Relaxed structures from a DFT study of Cl substituting for Ni at the (101) twin boundary in MnP-type NiSi

They can include metastable forms and reference structures, such as a clean host or a free molecule. Learned potentials proposed many of the starting structures, and made any amorphous part.

A bicrystal and its third vector (ClNi111Si112), relaxed in r2SCAN:
224
Lattice="6.6893 7.5588 -0.0028 -6.6893 7.5588 -0.0004 -0.0048 -0.0056 26.7248" pbc="T T T"
Si -4.182 5.135 0.212
Si 2.51 5.128 0.21
Si -0.835 4.468 0.3
Ni -2.243 6.387 0.345
Ni 0.575 6.389 0.344
Ni 4.443 6.39 0.35
Si -0.837 12.028 0.296
Ni 0.57 13.948 0.347
Ni -2.637 4.142 1.701
Ni 0.964 4.141 1.698
Ni -2.633 11.699 1.7
Ni 0.961 11.698 1.698
Si 0.837 1.823 1.82
Ni -4.187 7.775 1.776
Ni 2.513 7.777 1.777
Si -2.513 9.378 1.818
Si 0.845 9.379 1.818
Si 4.175 9.384 1.819
Ni -0.833 7.816 1.907
Ni 5.85 7.818 1.911
Si -2.507 6.31 2.584
Si 0.837 6.306 2.584
Si 4.185 6.302 2.591
Si 0.828 13.863 2.586
Si -0.836 4.373 3.192
Si -0.835 11.928 3.201
Si 2.509 4.403 3.317
Si 2.506 11.964 3.312
Si -4.184 8.865 3.824
Si 2.512 8.861 3.828
Si -0.842 1.305 3.888
Si -0.832 8.863 3.88
Ni -2.505 2.871 4.027
Ni 0.827 2.868 4.021
Ni -2.502 10.425 4.021
Ni 0.834 10.425 4.025
Ni -4.185 6.612 4.133
Ni -0.835 6.576 4.138
Ni 2.509 6.609 4.138
Ni -0.836 14.134 4.145
Ni -2.514 8.211 5.445
Ni -0.836 4.363 5.497
Ni 2.509 4.37 5.546
Ni -5.858 8.213 5.451
Ni 0.849 8.213 5.455
Ni 4.175 8.212 5.457
Ni -0.836 11.931 5.512
Ni 2.507 11.92 5.538
Si -2.508 5.94 5.67
Si 0.833 5.952 5.691
Si 4.183 5.955 5.703
Si 0.837 13.512 5.7
Si -2.506 2.853 6.296
Si 0.825 2.857 6.288
Si -2.503 10.417 6.285
Si 0.841 10.417 6.293
Si -4.189 8.494 7.004
Si -0.83 8.489 7.002
Si 2.511 8.483 7.041
Si 5.851 8.474 7.034
Si -0.833 5.381 7.633
Si -4.188 5.386 7.65
Si 2.513 5.407 7.66
Si -0.837 12.962 7.66
Ni 2.508 3.139 7.85
Ni -5.842 6.979 7.829
Ni -2.511 6.977 7.762
Ni 0.828 6.981 7.817
Ni 4.181 6.985 7.826
Ni -0.841 3.125 7.874
Ni -0.832 10.697 7.854
Ni 2.512 10.689 7.878
Ni -2.509 4.725 9.198
Ni 0.849 4.771 9.193
Ni 4.188 4.778 9.217
Ni 0.815 12.33 9.214
Ni -4.178 8.464 9.268
Ni -0.84 8.473 9.269
Ni 2.503 8.485 9.312
Ni 5.865 8.482 9.304
Si 0.846 2.485 9.424
Si -2.513 10.047 9.408
Si 0.83 10.049 9.442
Si 4.186 10.028 9.486
Si -2.501 6.921 9.966
Si -5.784 6.974 10.126
Si 0.767 6.986 10.108
Si 4.183 6.954 10.094
Si -0.809 5.024 10.745
Si -4.204 5.008 10.758
Si 2.49 5.102 10.788
Si -0.823 12.658 10.868
Ni 0.886 3.525 11.431
Si -4.171 9.497 11.427
Si -0.85 9.522 11.416
Ni -2.514 11.07 11.392
Si -0.808 2.001 11.49
Ni -2.493 3.583 11.511
Si 2.487 9.571 11.496
Ni 0.779 11.097 11.462
Ni 2.49 7.265 11.603
Ni 5.865 7.266 11.584
Ni -3.952 7.192 11.666
Ni -1.038 7.203 11.667
Ni -0.563 4.919 13.002
Si -5.825 6.806 13.026
Ni 2.296 12.462 12.994
Ni 2.116 5.032 13.08
Si 0.799 6.867 13.098
Si 4.172 7.376 13.066
Si -2.494 8.479 13.104
Si -2.486 5.995 13.209
Si 4.177 10.225 13.537
Cl -2.436 11.665 13.527
Ni -0.372 8.81 13.637
Ni -0.662 1.151 13.695
Si 0.809 3.102 13.654
Ni -4.615 8.737 13.656
Ni 2.327 8.745 13.703
Si 0.861 10.759 13.692
Ni -0.968 3.428 15.088
Ni 2.529 3.506 15.123
Ni 2.653 10.982 15.1
Si -4.224 5.704 15.204
Si -0.83 5.735 15.214
Ni -2.551 7.305 15.158
Ni -0.856 11.057 15.156
Si 2.464 5.833 15.298
Ni -5.871 7.275 15.255
Ni 4.223 7.304 15.26
Ni 0.786 7.357 15.303
Si -0.802 13.305 15.408
Si -4.19 8.853 15.886
Si -0.895 8.86 15.89
Si -0.819 1.278 15.979
Si 2.499 8.813 15.979
Si 0.818 3.21 16.598
Si 0.855 10.762 16.607
Si -2.499 3.155 16.719
Si -2.527 10.69 16.698
Si -2.521 6.246 17.229
Si 0.823 6.286 17.285
Si 4.171 6.255 17.309
Si 0.842 13.823 17.31
Ni -0.829 4.705 17.422
Ni 2.497 4.705 17.436
Ni 2.499 12.245 17.425
Ni 0.87 0.991 17.499
Ni -2.54 8.491 17.495
Ni 4.181 8.519 17.537
Ni 0.781 8.572 17.514
Ni -0.855 12.236 17.48
Ni -2.511 3.194 18.943
Ni 0.841 3.198 18.896
Ni -4.18 6.902 18.855
Ni -0.858 6.905 18.853
Ni 2.493 6.915 18.865
Ni 5.854 6.908 18.88
Ni -2.527 10.761 18.936
Ni 0.814 10.751 18.904
Si -0.822 1.605 19.076
Si -4.18 9.168 19.074
Si -0.87 9.166 19.077
Si 2.485 9.175 19.064
Si -0.839 4.699 19.696
Si 2.492 4.712 19.707
Si -0.845 12.253 19.736
Si 2.496 12.257 19.693
Si -5.858 6.625 20.442
Si -2.515 6.625 20.435
Si 0.815 6.636 20.432
Si 4.176 6.632 20.437
Si 0.826 2.17 21.025
Si -2.52 9.723 21.038
Si 0.824 9.722 21.031
Si 4.176 9.712 21.04
Ni -4.193 8.135 21.18
Ni -0.849 8.139 21.218
Ni 2.499 8.142 21.183
Ni 5.852 8.143 21.226
Ni -2.519 4.418 21.265
Ni 0.825 4.429 21.267
Ni -2.532 11.989 21.283
Ni 0.842 11.981 21.275
Ni -0.842 2.785 22.587
Ni 2.495 2.824 22.59
Ni -0.847 10.348 22.583
Ni 2.499 10.377 22.59
Ni -5.862 6.635 22.709
Ni -2.516 6.637 22.699
Ni 0.817 6.64 22.7
Ni 4.176 6.639 22.705
Si -0.848 5.074 22.844
Si -0.844 12.636 22.842
Si -4.186 5.069 22.903
Si 2.494 5.079 22.899
Si -4.191 8.175 23.409
Si 2.497 8.173 23.411
Si -0.849 8.141 23.525
Si 5.848 8.141 23.53
Si 0.825 2.515 24.141
Si -2.517 10.076 24.137
Si 0.821 10.076 24.137
Si 4.175 10.075 24.139
Ni -0.844 4.027 24.817
Ni -0.848 11.586 24.814
Ni 2.497 3.987 24.947
Si -2.523 5.59 24.904
Si 0.83 5.594 24.904
Si 4.166 5.592 24.91
Ni 2.499 11.543 24.95
Si 0.832 13.148 24.907
Ni -5.734 7.909 25.027
Ni -2.646 7.911 25.023
Ni 0.948 7.912 25.024
Ni 4.047 7.909 25.025
Ni -2.253 2.598 26.381
Ni 0.563 2.598 26.38
Si -0.848 8.238 26.428
Si 5.844 8.236 26.427
Ni -2.257 10.157 26.378
Ni 0.563 10.156 26.378
Si -4.191 8.9 26.517
Si 2.499 8.899 26.512
